Crystal record: BaSr2In4O9 (R32)

This crystal was derived from Ba3In4O9 (R32; itself a constructed crystal) by replacing 66.7% of the Ba by Sr in an ordered pattern.

Method
We optimised the atoms and lattice with plane-wave r2SCAN in our DFT code, keeping the symmetry. We then ran the hybrid HSE06 (our DFT code) on the result. For comparison we relaxed it with PBEsol (our DFT code) and the machine-learned potential SevenNet-l3i5.

Computing times, on virtual CPUs of a shared AMD EPYC server
Method | k-points | One run
r2SCAN (our DFT code) | 5×5×5 | 2.1 min on 1 CPU
PBEsol (our DFT code) | 5×5×5 | 51 s on 1 CPU
r2SCAN (our DFT code, second run) | 5×5×5 | 34 s on 1 CPU
MGGAC (VASP) | 5×5×5 | not given
HSE06 (our DFT code) | 3×3×3 | 43 s on 2 CPUs
SevenNet-l3i5 | n/a | under 1 s on 1 CPU
One run is the wall time to compute the 16-atom cell from scratch, at fixed geometry with those k-points, plus any analysis of its bands, orbitals and charges, which differs between methods.

Properties
Property | Method and value
Band gap (eV) | r2SCAN gives 2.16, HSE06 gives 3.00, PBEsol gives 1.66
Formation energy (eV/atom) | r2SCAN gives −2.246, PBEsol gives −2.056, SevenNet-l3i5 gives −1.982
Volume per atom (Å³) | r2SCAN gives 14.93, PBEsol gives 14.81, SevenNet-l3i5 gives 15.52
Mean static permittivity | r2SCAN gives 18.8
Bulk modulus (GPa) | PBEsol gives 122, SevenNet-l3i5 gives 110
Harmonic-mean electron mass (m_e) | r2SCAN gives 0.307, PBEsol gives 0.291
Mean electronic permittivity | r2SCAN gives 4.12, PBEsol gives 4.62
Shear modulus (GPa) | PBEsol gives 40, SevenNet-l3i5 gives 38

In r2SCAN the valence edge is mainly O p.

Stability
At 0 K, r2SCAN finds no imaginary vibration at the zone centre.

Structure
{"space_group": "R32 (No. 155, hexagonal axes)", "abc_angstrom": [5.826, 5.826, 24.368], "angles": [90, 90, 120], "sites": [["O", "9d", 0, 0.4509, 0], ["O", "18f", 0.3481, 0.2532, 0.1103], ["In", "6c", 0, 0, 0.1582], ["In", "6c", 0, 0, 0.2811], ["Ba", "3a", 0, 0, 0], ["Sr", "6c", 0, 0, 0.4136]]}

Ba has 3 O at 2.63 Å; Sr has 6 O at 2.56 to 2.60 Å; In has 6 O at 2.13 to 2.30 Å.